Relaxed structures from a DFT study of these cases:
- a Ga dangling bond (backed by three N) with added F near the interface of Al2O3 on Al0.25Ga0.75N(0001)
- a Ga dangling bond (backed by three N) near the interface of Al2O3 on Al0.25Ga0.75N(0001)

They can include metastable forms and reference structures, such as a clean host or a free molecule. Learned potentials proposed many of the starting structures, and made any amorphous part.

A periodic cell (Al71FGa56H4N75O79, charge +4, net moment 1 μB), relaxed in r2SCAN:
286
Lattice="11.4785 0 0 -0.4415 11.47 0 -0.3357 -0.4538 23.5157" pbc="T T T"
N 3.476 0.883 0.029
N 2.519 3.987 0.123
N 10.922 4.784 0.101
N 7.815 5.487 0.065
N 0.768 10.086 0.059
N 0.346 1.689 0.183
N 8.704 2.395 0.169
N 4.687 6.285 0.211
N 1.725 7.059 0.246
N 6.894 8.581 0.186
N 6.511 0.143 0.33
N 10 7.838 0.296
N 3.923 9.331 0.257
N 9.074 10.922 0.316
N 5.59 3.159 0.464
Ga 2.165 2.17 0.739
Ga 10.467 2.999 0.749
Al 5.138 1.357 0.81
Ga 7.423 3.741 0.766
Ga 4.249 4.515 0.826
Ga 1.191 5.244 0.79
Ga 9.551 6 0.789
Ga 6.52 6.758 0.785
Al 3.461 7.578 0.842
Ga 0.323 8.31 0.777
Ga 2.531 10.611 0.757
Ga 10.91 11.353 0.757
Al 8.252 0.714 0.888
Ga 8.642 9.089 0.884
Al 5.646 9.817 0.868
N 5.149 1.368 2.725
N 2.139 2.155 2.721
N 10.501 2.962 2.71
N 7.403 3.727 2.74
N 1.226 5.288 2.748
N 9.59 5.997 2.748
N 6.503 6.791 2.741
N 3.379 7.562 2.736
N 0.357 8.238 2.719
N 10.883 11.389 2.703
N 8.204 0.691 2.768
N 4.291 4.494 2.769
N 8.705 9.086 2.808
N 5.636 9.89 2.763
N 2.486 10.655 2.76
Ga 0.685 10.056 3.191
Ga 0.346 1.688 3.343
Ga 5.63 3.196 3.327
Ga 10.038 7.783 3.346
Ga 3.842 9.363 3.348
Al 6.488 0.173 3.368
Al 3.424 0.927 3.373
Ga 8.733 2.465 3.376
Ga 2.52 3.965 3.357
Ga 10.935 4.743 3.366
Ga 7.821 5.513 3.368
Ga 4.736 6.296 3.367
Al 1.667 7.029 3.351
Ga 6.935 8.569 3.393
Ga 9.11 10.892 3.373
N 0.196 9.915 5.154
N 6.504 0.191 5.279
N 3.536 1.006 5.293
N 0.308 1.701 5.319
N 8.788 2.481 5.349
N 5.682 3.28 5.285
N 2.542 3.97 5.309
N 10.933 4.712 5.335
N 7.815 5.562 5.32
N 4.788 6.328 5.323
N 1.677 7.033 5.264
N 10.002 7.819 5.312
N 3.901 9.383 5.314
N 9.029 10.85 5.346
N 6.999 8.54 5.352
F 1.429 10.844 5.395
Ga 5.26 1.539 5.923
Al 10.52 2.974 5.943
Ga 7.437 3.772 5.921
Ga 4.317 4.525 5.893
Ga 1.233 5.242 5.948
Ga 9.597 6.009 5.918
Al 6.526 6.803 5.916
Ga 3.435 7.587 5.933
Al 8.718 9.071 5.925
Ga 5.71 9.844 5.915
Ga 11.16 -0.009 5.98
Ga 8.235 0.712 5.953
Ga 2.11 2.189 5.961
Ga 0.3 8.161 5.981
Al 3.025 10.789 6.092
N 4.284 4.504 7.835
N 6.546 6.819 7.806
N 8.773 9.094 7.832
N -0.046 -0.051 7.908
N 5.185 1.47 7.88
N 2.074 2.231 7.935
N 10.528 2.918 7.862
N 7.459 3.726 7.883
N 1.272 5.236 7.925
N 9.64 6.024 7.862
N 3.451 7.63 7.881
N 0.374 8.316 7.894
N 5.607 9.874 7.873
N 2.643 10.625 7.888
N 8.302 0.717 7.972
Al 8.782 2.506 8.43
Ga 5.647 3.269 8.449
Ga 4.774 6.301 8.424
Ga 6.476 0.184 8.481
Al 0.354 1.699 8.544
Al 2.59 3.98 8.482
Ga 10.936 4.742 8.503
Ga 7.861 5.552 8.471
Ga 1.71 7.052 8.522
Ga 10.076 7.792 8.523
Ga 6.982 8.611 8.458
Al 3.897 9.354 8.522
Ga 0.84 10.1 8.518
Ga 9.232 10.848 8.492
Ga 3.417 0.966 8.56
N 4.787 6.286 10.342
N 8.808 2.504 10.364
N 5.622 3.283 10.382
N 2.674 3.987 10.391
N 7.84 5.561 10.421
N 6.959 8.71 10.388
N 3.887 9.416 10.396
N 6.479 0.212 10.509
N 3.39 0.899 10.509
N 0.326 1.686 10.495
N 10.901 4.718 10.473
N 1.716 7.045 10.484
N 10.081 7.777 10.462
N 0.859 10.061 10.489
N 9.231 10.895 10.504
Ga 8.293 0.707 10.608
Ga 7.404 3.763 10.899
Ga 1.264 5.218 10.887
Ga 5.132 1.54 11.043
Al 10.517 2.961 11.038
Al 4.396 4.575 10.996
Ga 6.515 6.871 10.974
Ga 3.513 7.597 10.993
Ga 8.756 9.087 11.029
Al 5.615 9.892 11.03
Ga 2.106 2.249 11.081
Ga 0.363 8.266 11.144
Al 2.569 10.595 11.106
Ga -0.011 -0.16 11.212
Ga 9.569 6.023 11.185
O 7.359 3.341 12.716
O 1.214 5.019 12.712
O 6.61 7.353 12.734
O 4.776 4.759 12.755
O 3.893 7.487 12.788
O 9.063 8.969 12.845
O 5.362 9.931 12.761
O 4.774 1.999 12.851
O 10.446 3.016 12.854
O 2.572 10.728 12.892
O 1.896 2.441 12.997
O 9.023 6.098 13.013
O 0.249 7.882 13.037
O -0.276 10.768 13.028
H 8.637 0.446 13.517
Al 5.716 3.368 13.619
Al 8.159 7.635 13.577
Al 8.808 2.97 13.681
Al 0.558 3.619 13.674
Al 5.333 8.3 13.717
Al 4.02 6.039 13.801
Al 0.881 6.395 13.783
Al 4.135 10.724 13.842
Al 3.346 2.143 13.976
Al 10.588 9.134 13.979
O 8.8 1.119 14.196
Al 1.178 11.1 14.186
O -0.323 5.347 14.578
O 2.44 6.163 14.659
O 5.541 0.382 14.814
O 4.236 3.487 14.826
Al 9.384 5.721 14.803
O 6.974 8.582 14.765
O 3.14 0.62 14.937
O 5.128 6.775 14.921
O 4.234 9.299 14.873
O 6.849 2.828 15.044
O 9.642 7.611 14.982
O 0.547 0.762 15.132
O 9.091 3.934 15.06
O 0.732 9.603 15.116
O 9.468 10.186 15.116
Al 10.316 0.386 15.214
O 0.892 3.365 15.399
Al 6.946 1.082 15.506
O 7.562 5.86 15.47
Al 7.993 9.566 15.866
Al 6.523 7.233 16.011
Al 7.545 4.155 16.153
Al 4.46 0.716 16.345
Al -0.096 4.759 16.333
Al 2.363 6.359 16.424
O 7.305 11.111 16.365
Al 0.542 1.973 16.537
O 10.195 1.428 16.582
Al 4.326 3.854 16.561
Al 4.024 9.02 16.562
O 2.513 8.102 16.749
O 9.755 5.697 16.797
Al 0.98 9.098 16.789
O 0.736 6.178 16.86
Al 9.66 7.482 16.918
O 3.73 2.248 17.025
O 7.992 8.177 16.976
O 6.076 1.335 17.07
O 5.935 4.444 17.099
O 5.32 7.956 17.22
O 3.248 5.09 17.276
O 10.787 8.805 17.313
O 3.92 10.653 17.299
O -0.202 3.419 17.544
O 8.472 3.73 17.659
Al 7.139 0.307 17.949
Al 9.595 2.409 17.924
O 1.478 1.312 17.983
O 1.551 9.813 18.374
O 8.474 1.135 18.622
Al 3.087 2.179 18.649
Al 9.063 5.268 18.561
Al 5.885 4.623 18.892
O 9.707 7.108 18.858
Al 5.048 7.598 18.941
Al 10.245 9.219 18.992
Al 1.485 -0.098 19.126
O 5.875 10.715 19.08
O 2.079 3.575 19.197
Al 2.909 5.213 19.226
O 8.638 10.041 19.188
Al 4.05 10.576 19.216
O -0.669 10.936 19.19
O 4.782 3.233 19.307
Al 0.25 3.373 19.345
O 4.638 5.925 19.255
O 3.723 8.736 19.265
O 10.549 2.052 19.438
O 1.667 6.553 19.354
O 3.374 0.566 19.466
O 10.612 4.834 19.502
O 7.478 5.131 19.546
Al 1.928 8.36 19.529
Al 9.806 0.406 19.573
Al -0.197 6.574 19.701
Al 7.074 9.605 19.725
O 6.475 8.009 19.804
O 0.097 8.43 19.953
O 1.574 -0.325 21.027
Al 5.17 2.882 21.005
O 3.031 5.023 21.143
O 0.533 3.516 21.219
O 3.963 10.535 21.181
O 9.212 0.54 21.282
O 6.585 1.981 21.345
O 2.024 8.592 21.346
O 5.727 4.604 21.438
O 3.507 2.246 21.47
O 8.874 3.744 21.454
Al 7.532 5.025 21.504
O 10.78 6.28 21.453
O 7.186 9.672 21.495
Al 3.192 0.39 21.556
O 7.967 6.816 21.594
O 4.789 7.535 21.595
O 9.975 9.201 21.595
Al 0.449 9.52 21.62
Al 10.552 4.451 21.697
Al 6.587 7.982 21.749
Al 8.258 2.036 21.798
Al 2.233 3.554 21.756
Al 4.436 5.791 21.861
Al 3.648 8.919 21.898
Al 9.578 7.452 21.984
Al 8.696 10.396 22.015
H 0.021 1.241 22.676
H 1.38 6.613 22.74
H 6.185 -0.32 22.819

A periodic cell (Al71FGa56H4N75O79, net moment 1 μB), relaxed in r2SCAN:
286
Lattice="11.4785 0 0 -0.4415 11.47 0 -0.3357 -0.4538 23.5157" pbc="T T T"
N 5.565 3.172 0.042
N 0.788 10.089 0.037
N 8.709 2.399 0.149
N 2.528 4.029 0.083
N 10.941 4.798 0.109
N 7.837 5.49 0.069
N 0.338 1.688 0.162
N 4.711 6.291 0.197
N 6.916 8.588 0.178
N 3.958 9.315 0.223
N 6.514 0.167 0.318
N 1.73 7.09 0.273
N 10.033 7.844 0.324
N 9.081 10.918 0.305
Al 5.144 1.453 0.742
Ga 2.171 2.203 0.678
Ga 10.465 3.006 0.744
Ga 7.334 3.717 0.69
Ga 2.568 10.611 0.723
Ga 4.312 4.468 0.761
Ga 1.214 5.262 0.795
Ga 9.564 6.003 0.81
Ga 6.534 6.764 0.779
Al 3.483 7.574 0.838
Ga 0.347 8.36 0.849
Ga 10.93 11.34 0.774
Al 8.263 0.719 0.876
Ga 8.658 9.093 0.895
Al 5.659 9.835 0.853
N 2.154 2.265 2.603
N 2.601 10.586 2.643
N 5.13 1.382 2.688
N 10.492 2.978 2.698
N 7.38 3.72 2.691
N 4.323 4.498 2.723
N 6.522 6.794 2.736
N 3.401 7.538 2.73
N 5.669 9.883 2.744
N 10.873 11.352 2.688
N 8.214 0.686 2.757
N 1.226 5.317 2.75
N 9.602 6.01 2.765
N 0.381 8.294 2.789
N 8.712 9.077 2.813
Al 6.478 0.183 3.349
Ga 0.364 1.692 3.349
Ga 5.617 3.169 3.329
Ga 2.546 3.989 3.322
Ga 3.88 9.342 3.337
Al 3.354 0.905 3.376
Ga 8.725 2.468 3.361
Ga 10.946 4.741 3.384
Ga 7.826 5.492 3.361
Ga 4.756 6.276 3.357
Al 1.678 7.046 3.379
Ga 10.067 7.803 3.387
Ga 6.951 8.572 3.411
Ga 0.805 10.117 3.396
Ga 9.142 10.885 3.379
F 1.74 0.464 4.089
N 6.55 0.177 5.253
N 8.773 2.485 5.322
N 5.662 3.229 5.289
N 2.548 3.968 5.287
N 10.921 4.718 5.347
N 7.811 5.55 5.315
N 4.796 6.313 5.316
N 1.668 7.016 5.28
N 10.027 7.829 5.338
N 3.845 9.383 5.296
N 9.18 10.836 5.34
N 3.538 0.924 5.367
N 0.259 1.776 5.37
N 6.99 8.562 5.362
N 0.816 10.038 5.396
Ga 8.305 0.68 5.932
Ga 7.415 3.747 5.929
Ga 4.317 4.503 5.895
Ga 9.6 6.033 5.93
Al 6.529 6.81 5.917
Ga 3.425 7.583 5.92
Al 8.738 9.089 5.935
Ga 5.633 9.875 5.921
Al 2.556 10.64 5.939
Ga -0.074 -0.08 5.958
Ga 5.243 1.448 5.958
Ga 2.107 2.177 5.956
Al 10.479 2.986 5.984
Ga 1.225 5.241 5.955
Ga 0.34 8.29 5.97
N 4.276 4.493 7.839
N 6.539 6.807 7.805
N 8.761 9.097 7.833
N 2.577 10.601 7.845
N -0.048 -0.054 7.928
N 8.302 0.706 7.895
N 5.199 1.453 7.906
N 2.068 2.227 7.942
N 10.493 2.917 7.892
N 7.447 3.704 7.884
N 1.258 5.219 7.934
N 9.621 6.013 7.873
N 3.438 7.621 7.875
N 0.35 8.295 7.918
N 5.593 9.877 7.872
Ga 4.763 6.297 8.421
Ga 6.97 8.618 8.448
Ga 6.525 0.187 8.528
Ga 3.414 0.92 8.513
Al 0.337 1.689 8.546
Al 8.752 2.449 8.485
Ga 5.641 3.244 8.465
Al 2.58 3.964 8.492
Ga 10.912 4.725 8.525
Ga 7.847 5.524 8.482
Ga 1.688 7.043 8.523
Ga 10.06 7.79 8.526
Al 3.864 9.376 8.483
Ga 0.816 10.087 8.54
Ga 9.209 10.882 8.509
N 4.775 6.279 10.34
N 8.78 2.464 10.368
N 5.613 3.277 10.398
N 2.662 3.98 10.402
N 7.82 5.537 10.429
N 6.946 8.695 10.383
N 3.865 9.412 10.38
N 6.476 0.201 10.488
N 3.379 0.889 10.49
N 0.309 1.681 10.501
N 10.883 4.699 10.495
N 1.702 7.025 10.496
N 10.066 7.757 10.47
N 0.859 10.042 10.51
N 9.223 10.88 10.455
Ga 7.414 3.717 10.935
Ga 1.244 5.198 10.905
Ga 5.133 1.514 11.039
Al 4.389 4.565 10.999
Ga 6.509 6.864 10.968
Ga 3.502 7.597 10.985
Ga 8.753 9.107 11.012
Al 5.604 9.904 11.004
Ga 8.292 0.68 11.084
Ga 2.092 2.225 11.07
Al 10.466 2.928 11.055
Al 2.561 10.599 11.119
Ga -0.051 -0.184 11.191
Ga 9.547 6.009 11.19
Ga 0.347 8.257 11.154
H 8.34 0.678 12.617
O 1.176 4.989 12.733
O 6.604 7.338 12.734
O 5.347 9.899 12.742
O 7.346 3.366 12.766
O 4.751 4.769 12.757
O 3.878 7.474 12.788
O 9.07 8.959 12.834
O 4.74 2.028 12.858
O 10.415 2.974 12.881
O 2.598 10.784 12.916
O 1.875 2.421 12.993
O 9.007 6.104 13.017
O -0.241 10.726 12.995
O 0.237 7.875 13.056
Al 5.696 3.391 13.634
Al 8.162 7.643 13.567
Al 0.523 3.561 13.676
Al 5.327 8.284 13.706
Al 8.772 2.848 13.757
Al 3.991 6.028 13.812
Al 0.84 6.373 13.792
Al 4.175 10.727 13.838
Al 3.323 2.17 13.992
Al 10.579 9.192 13.956
Al 1.145 11.161 14.192
O 8.689 1.28 14.632
O -0.362 5.349 14.601
O 2.408 6.174 14.662
O 5.545 0.399 14.821
O 4.142 3.551 14.843
Al 9.337 5.7 14.804
O 6.968 8.558 14.762
O 5.107 6.767 14.926
O 4.245 9.299 14.872
O 3.095 0.698 15.005
O 9.605 7.599 14.993
O 0.439 0.806 15.061
O 6.683 2.912 15.095
O 9.032 3.947 15.064
O 0.752 9.653 15.125
O 9.478 10.192 15.125
Al 10.168 0.445 15.265
Al 7.043 1.087 15.443
O 0.87 3.356 15.409
O 7.527 5.849 15.527
Al 8.003 9.545 15.851
Al 6.513 7.231 16.018
Al 7.498 4.137 16.186
Al -0.113 4.742 16.334
Al 4.507 0.758 16.359
Al 2.352 6.357 16.429
O 7.266 11.012 16.415
Al 0.556 1.93 16.556
Al 4.347 3.87 16.586
Al 4.03 9.031 16.562
O 2.514 8.105 16.74
O 10.311 1.281 16.787
O 9.747 5.692 16.822
Al 0.99 9.12 16.776
O 0.735 6.15 16.879
Al 9.651 7.475 16.911
O 6.145 1.342 17.044
O 7.989 8.169 16.986
O 3.811 2.275 17.131
O 5.928 4.428 17.226
O 5.312 7.949 17.223
O 3.262 5.118 17.293
O 10.807 8.783 17.302
O 3.947 10.664 17.297
O -0.209 3.413 17.552
O 8.484 3.705 17.671
Al 7.157 0.293 17.938
O 1.509 1.327 17.995
Al 9.607 2.388 17.953
O 1.569 9.813 18.363
Al 9.074 5.251 18.558
O 8.479 1.115 18.654
Al 3.268 2.239 18.814
O 9.721 7.124 18.866
Al 5.066 7.578 18.943
Al 5.888 4.546 19.047
Al 10.267 9.208 18.977
Al 1.514 -0.081 19.1
O 5.895 10.703 19.084
O 2.102 3.595 19.215
Al 2.921 5.228 19.236
O 8.671 10.025 19.2
Al 4.079 10.572 19.213
O -0.64 10.923 19.179
Al 0.271 3.365 19.334
O 4.648 5.916 19.296
O 3.742 8.729 19.259
O 1.68 6.566 19.35
O 3.398 0.531 19.467
O 10.552 2.063 19.482
O 4.789 3.19 19.523
O 10.635 4.846 19.496
Al 1.943 8.368 19.518
Al 9.839 0.393 19.56
O 7.522 5.124 19.574
Al -0.185 6.577 19.691
Al 7.099 9.594 19.707
O 6.504 7.996 19.791
O 0.116 8.433 19.95
O 1.577 -0.345 21.008
O 6.698 1.984 21.218
O 0.534 3.528 21.212
O 3.036 5.053 21.158
O 3.981 10.529 21.178
O 9.277 0.525 21.284
O 2.046 8.587 21.335
O 3.395 2.21 21.414
Al 5.213 2.847 21.411
O 5.784 4.67 21.421
Al 3.177 0.378 21.538
O 8.921 3.762 21.468
Al 7.58 5.041 21.509
O 10.812 6.29 21.456
O 7.208 9.671 21.479
O 8.011 6.834 21.604
O 4.823 7.549 21.575
O 9.997 9.192 21.601
Al 0.465 9.515 21.613
Al 2.231 3.568 21.725
Al 10.58 4.465 21.705
Al 6.618 7.985 21.745
Al 8.318 2.032 21.765
Al 4.462 5.81 21.845
Al 3.672 8.916 21.881
Al 9.619 7.458 22.011
Al 8.719 10.389 22.008
H -0.02 1.218 22.656
H 6.199 -0.298 22.808
H 1.361 6.66 22.767
N 3.144 0.432 23.505

A periodic cell (Al71FGa56H4N75O79, net moment 1 μB), relaxed in r2SCAN:
286
Lattice="11.4785 0 0 -0.4415 11.47 0 -0.3357 -0.4538 23.5157" pbc="T T T"
N 5.584 3.183 -0.002
N 0.794 10.076 0.031
N 8.725 2.394 0.132
N 2.531 3.987 0.117
N 10.951 4.793 0.102
N 7.846 5.492 0.053
N 0.361 1.677 0.188
N 4.717 6.278 0.191
N 6.927 8.583 0.173
N 3.961 9.309 0.224
N 6.558 0.144 0.269
N 1.74 7.067 0.263
N 10.04 7.837 0.311
N 9.124 10.913 0.313
Al 5.21 1.45 0.656
Ga 2.188 2.165 0.706
Ga 10.474 3.005 0.733
Ga 7.353 3.717 0.668
Ga 2.566 10.589 0.703
Ga 4.325 4.454 0.753
Ga 1.221 5.244 0.798
Ga 9.572 5.997 0.798
Ga 6.542 6.757 0.771
Al 3.492 7.56 0.83
Ga 0.356 8.338 0.83
Al 5.67 9.827 0.841
Ga 10.963 11.331 0.793
Al 8.294 0.711 0.86
Ga 8.671 9.087 0.889
N 5.234 1.395 2.575
N 2.55 10.619 2.642
N 8.258 0.677 2.737
N 2.17 2.137 2.706
N 10.51 2.973 2.684
N 7.395 3.728 2.667
N 4.309 4.473 2.718
N 6.518 6.792 2.728
N 3.399 7.538 2.716
N 5.661 9.885 2.73
N 10.96 11.37 2.739
N 1.239 5.284 2.755
N 9.607 6.01 2.753
N 0.392 8.286 2.767
N 8.726 9.088 2.806
Al 3.514 0.879 3.169
Al 6.524 0.173 3.316
Ga 0.356 1.702 3.343
Ga 8.726 2.473 3.333
Ga 5.64 3.181 3.293
Ga 2.546 3.95 3.332
Ga 7.828 5.5 3.348
Ga 4.75 6.268 3.346
Ga 3.87 9.344 3.339
Ga 10.941 4.744 3.372
Al 1.684 7.034 3.358
Ga 10.069 7.803 3.37
Ga 6.953 8.575 3.396
Ga 0.817 10.096 3.368
Ga 9.176 10.888 3.385
N 3.899 0.558 4.961
N 6.599 0.147 5.222
N 0.165 1.792 5.286
N 8.719 2.49 5.296
N 5.634 3.219 5.26
N 2.521 3.989 5.3
N 10.905 4.725 5.341
N 7.803 5.548 5.304
N 4.794 6.28 5.308
N 1.665 7.037 5.259
N 10.03 7.837 5.323
N 6.998 8.551 5.348
N 3.861 9.311 5.292
N 0.831 10.079 5.301
N 9.202 10.837 5.339
Ga 8.325 0.671 5.923
Ga 5.294 1.428 5.896
Al 10.392 3 5.944
Ga 7.385 3.752 5.914
Ga 4.311 4.489 5.905
Ga 9.586 6.044 5.92
Al 6.524 6.804 5.904
Ga 3.436 7.548 5.921
Ga 0.341 8.326 5.921
Al 8.741 9.09 5.921
Ga 5.637 9.851 5.901
Al 2.584 10.595 5.917
Ga -0.048 -0.072 5.95
Ga 1.189 5.313 5.956
Ga 1.736 2.495 6.142
F 2.187 0.71 6.259
N 5.135 1.452 7.834
N 4.256 4.503 7.845
N 6.531 6.813 7.795
N 8.757 9.107 7.821
N -0.052 -0.028 7.922
N 8.279 0.713 7.885
N 10.462 2.926 7.862
N 7.415 3.707 7.871
N 1.236 5.26 7.934
N 9.606 6.024 7.865
N 3.436 7.609 7.877
N 0.342 8.328 7.877
N 5.593 9.872 7.856
N 2.607 10.555 7.864
N 1.983 2.351 8.068
Ga 5.608 3.239 8.448
Ga 4.764 6.302 8.424
Ga 6.971 8.624 8.437
Ga 6.489 0.19 8.495
Ga 3.351 0.927 8.483
Al 8.722 2.457 8.473
Ga 10.893 4.736 8.516
Ga 7.832 5.53 8.472
Ga 1.673 7.082 8.516
Ga 10.058 7.805 8.506
Al 3.878 9.357 8.493
Ga 0.822 10.105 8.531
Ga 9.2 10.892 8.497
Al 0.279 1.709 8.602
Al 2.566 4.045 8.557
N 4.771 6.288 10.344
N 8.765 2.474 10.357
N 5.594 3.279 10.383
N 2.656 4.022 10.447
N 7.808 5.543 10.421
N 6.941 8.705 10.375
N 3.864 9.413 10.388
N 9.209 10.892 10.447
N 6.449 0.212 10.458
N 3.352 0.907 10.469
N 0.278 1.692 10.533
N 10.87 4.706 10.488
N 1.689 7.047 10.492
N 10.061 7.768 10.456
N 0.845 10.058 10.505
Ga 7.396 3.724 10.925
Ga 1.221 5.226 10.917
Ga 5.109 1.52 11.025
Al 4.39 4.579 11.013
Ga 6.505 6.876 10.963
Ga 3.494 7.603 10.988
Ga 8.747 9.116 11.002
Al 5.599 9.913 10.998
Ga 8.269 0.688 11.065
Ga 2.075 2.248 11.066
Al 10.44 2.944 11.068
Al 2.552 10.61 11.104
Ga -0.068 -0.178 11.196
Ga 9.535 6.021 11.179
Ga 0.336 8.274 11.152
H 8.288 0.681 12.6
O 1.15 5.001 12.739
O 6.6 7.348 12.73
O 5.348 9.911 12.739
O 4.731 2.032 12.849
O 7.336 3.373 12.758
O 4.756 4.777 12.767
O 3.872 7.48 12.79
O 9.068 8.966 12.826
O 10.398 2.989 12.888
O 2.594 10.795 12.904
O 1.868 2.432 12.994
O 9.003 6.112 13.012
O -0.247 10.729 12.996
O 0.231 7.884 13.055
Al 5.692 3.391 13.634
Al 8.158 7.652 13.56
Al 0.513 3.566 13.677
Al 5.324 8.295 13.702
Al 8.754 2.857 13.762
Al 3.989 6.037 13.817
Al 0.832 6.385 13.8
Al 4.17 10.738 13.831
Al 3.317 2.172 13.988
Al 10.574 9.197 13.952
Al 1.144 11.163 14.187
O 8.69 1.281 14.623
O -0.368 5.365 14.614
O 2.404 6.175 14.665
O 5.546 0.405 14.817
O 4.145 3.543 14.845
Al 9.331 5.707 14.801
O 6.967 8.564 14.761
O 5.105 6.779 14.927
O 4.24 9.309 14.866
O 3.097 0.696 14.998
O 9.598 7.605 14.991
O 0.44 0.811 15.056
O 6.692 2.914 15.089
O 9.03 3.955 15.066
O 0.756 9.658 15.124
O 9.478 10.196 15.123
Al 10.169 0.45 15.257
Al 7.046 1.087 15.44
O 0.862 3.362 15.408
O 7.524 5.852 15.528
Al 8.005 9.548 15.85
Al 6.513 7.237 16.016
Al 7.499 4.14 16.189
Al -0.118 4.745 16.338
Al 4.511 0.758 16.355
Al 2.352 6.353 16.434
O 7.267 11.016 16.413
Al 0.555 1.932 16.554
Al 4.351 3.867 16.588
Al 4.03 9.031 16.556
O 2.514 8.103 16.739
O 10.311 1.281 16.783
O 9.744 5.697 16.827
Al 0.993 9.123 16.774
O 0.737 6.143 16.897
Al 9.649 7.479 16.91
O 6.148 1.345 17.041
O 7.988 8.173 16.987
O 3.812 2.271 17.129
O 5.931 4.425 17.23
O 5.313 7.952 17.223
O 3.269 5.117 17.293
O 10.81 8.782 17.298
O 3.953 10.664 17.294
O -0.21 3.41 17.552
O 8.488 3.703 17.671
Al 7.16 0.297 17.937
O 1.51 1.324 17.991
Al 9.61 2.386 17.953
O 1.576 9.813 18.359
Al 9.079 5.25 18.558
O 8.484 1.113 18.654
Al 3.267 2.236 18.811
O 9.729 7.129 18.87
Al 5.07 7.579 18.942
Al 10.271 9.2 18.977
Al 1.518 -0.084 19.096
Al 5.891 4.547 19.054
O 5.9 10.706 19.086
O 2.103 3.591 19.205
Al 2.926 5.218 19.241
O 8.677 10.024 19.192
Al 4.084 10.571 19.208
O -0.634 10.916 19.178
Al 0.277 3.361 19.333
O 4.648 5.917 19.302
O 3.747 8.729 19.26
O 1.693 6.561 19.357
O 3.4 0.527 19.465
O 10.559 2.058 19.481
O 4.786 3.19 19.521
O 10.643 4.844 19.494
Al 1.951 8.365 19.514
Al 9.846 0.387 19.555
O 7.529 5.129 19.567
Al -0.174 6.574 19.685
Al 7.107 9.599 19.71
O 6.504 8.003 19.793
O 0.129 8.429 19.943
O 1.58 -0.348 21.009
O 6.712 1.986 21.195
O 0.544 3.52 21.214
O 3.041 5.032 21.171
O 3.986 10.526 21.178
O 9.291 0.518 21.281
O 2.052 8.584 21.334
O 3.398 2.199 21.415
Al 5.226 2.848 21.403
O 5.796 4.673 21.399
Al 3.181 0.371 21.529
O 8.932 3.762 21.459
Al 7.59 5.042 21.502
O 10.826 6.287 21.451
O 7.23 9.669 21.483
O 8.021 6.835 21.591
O 4.829 7.545 21.578
O 10.011 9.186 21.59
Al 0.47 9.508 21.604
Al 2.236 3.548 21.748
Al 10.59 4.464 21.701
Al 6.628 7.982 21.742
Al 8.33 2.031 21.75
Al 4.47 5.803 21.839
Al 3.679 8.91 21.879
Al 9.628 7.452 22
Al 8.745 10.385 22.012
H 0.022 1.202 22.682
H 6.273 -0.357 22.761
H 1.369 6.629 22.758
N 3.164 0.42 23.511
